Relaxed structures: NiAl(110) on Al-ended V2AlC(0001) (211 MAX structure)

The metal film is strained to fit the substrate, and the learned potential PET-MAD placed it. DFT then relaxed the substrate's upper half and the film's two nearest planes, with the rest of the film rigid.

The substrate's slab alone (20 Al, 20 C and 40 V atoms), relaxed in r2SCAN+rVV10:
80
Lattice="4.32 2.4941 0 -7.1999 12.4706 0 0 0 30.2255" pbc="T T F"
V -0.002 1.665 5.5
V 2.878 1.665 5.5
V -1.442 4.159 5.5
V 1.438 4.159 5.5
V -2.882 6.653 5.5
V -0.002 6.653 5.5
V -4.322 9.148 5.5
V -1.442 9.148 5.5
V -5.762 11.642 5.5
V -2.882 11.642 5.5
C 1.438 2.496 6.545
C 4.318 2.496 6.545
C -0.002 4.99 6.545
C 2.878 4.99 6.545
C -1.442 7.484 6.545
C 1.438 7.484 6.545
C -2.882 9.979 6.545
C -0.002 9.979 6.545
C -4.322 12.473 6.545
C -1.442 12.473 6.545
V 1.438 0.833 7.695
V -0.002 3.327 7.695
V 2.878 3.327 7.695
V -1.442 5.821 7.695
V 1.438 5.821 7.695
V -2.882 8.315 7.695
V -0.002 8.315 7.695
V -4.322 10.809 7.695
V -1.442 10.809 7.695
V -2.882 13.304 7.695
Al 0 1.663 9.853
Al 2.88 1.663 9.853
Al -1.44 4.157 9.853
Al 1.44 4.157 9.853
Al -2.88 6.651 9.853
Al 0 6.651 9.853
Al -4.32 9.145 9.853
Al -1.44 9.145 9.853
Al -5.76 11.639 9.853
Al -2.88 11.639 9.853
V 1.44 0.831 12.003
V 0 3.326 12.003
V 2.88 3.326 12.003
V -1.44 5.82 12.003
V 1.44 5.82 12.003
V -2.88 8.314 12.003
V 0 8.314 12.003
V -4.32 10.808 12.003
V -1.44 10.808 12.003
V -2.88 13.302 12.003
C 0 0 13.129
C -1.44 2.494 13.129
C 1.44 2.494 13.129
C -2.88 4.988 13.129
C 0 4.988 13.129
C -4.32 7.482 13.129
C -1.44 7.482 13.129
C -5.76 9.977 13.129
C -2.88 9.977 13.129
C -4.32 12.471 13.129
V 0 1.663 14.257
V 2.88 1.663 14.257
V -1.44 4.157 14.257
V 1.44 4.157 14.257
V -2.88 6.651 14.257
V 0 6.651 14.257
V -4.32 9.145 14.257
V -1.44 9.145 14.257
V -5.76 11.639 14.257
V -2.88 11.639 14.257
Al 1.441 0.833 16.409
Al 0.001 3.327 16.409
Al 2.881 3.327 16.409
Al -1.439 5.821 16.409
Al 1.441 5.821 16.409
Al -2.879 8.315 16.409
Al 0.001 8.315 16.409
Al -4.319 10.809 16.409
Al -1.439 10.809 16.409
Al -2.879 13.303 16.409

The strained film alone (24 Al and 24 Ni atoms), relaxed in r2SCAN+rVV10:
48
Lattice="4.32 2.4941 0 -7.1999 12.4706 0 0 0 30.2255" pbc="T T F"
Al 1.27 1.423 18.63
Al -1.37 2.67 18.63
Al 0.31 6.411 18.63
Al -2.33 7.658 18.63
Al -4.97 8.905 18.63
Al -3.29 12.647 18.63
Ni 3.43 2.67 18.795
Ni 0.79 3.917 18.795
Ni -1.85 5.164 18.795
Ni -0.17 8.905 18.795
Ni -2.81 10.152 18.795
Ni -5.45 11.399 18.795
Ni -0.05 2.046 20.705
Al 2.11 3.293 20.676
Al -0.53 4.54 20.676
Al -3.17 5.787 20.676
Ni 1.63 5.787 20.705
Ni -1.01 7.034 20.705
Ni -3.65 8.281 20.705
Al -1.49 9.528 20.676
Al -4.13 10.775 20.676
Al -6.77 12.022 20.676
Ni -1.97 12.022 20.705
Ni -4.61 13.269 20.705
Al 1.27 1.423 22.666
Al -1.37 2.67 22.666
Ni 3.43 2.67 22.666
Ni 0.79 3.917 22.666
Ni -1.85 5.164 22.666
Al 0.31 6.411 22.666
Al -2.33 7.658 22.666
Al -4.97 8.905 22.666
Ni -0.17 8.905 22.666
Ni -2.81 10.152 22.666
Ni -5.449 11.399 22.666
Al -3.29 12.646 22.666
Ni -0.05 2.046 24.686
Al 2.11 3.293 24.686
Al -0.53 4.541 24.686
Al -3.17 5.788 24.686
Ni 1.63 5.788 24.686
Ni -1.01 7.035 24.686
Ni -3.65 8.282 24.686
Al -1.49 9.529 24.686
Al -4.13 10.776 24.686
Al -6.769 12.023 24.686
Ni -1.97 12.023 24.686
Ni -4.61 13.27 24.686
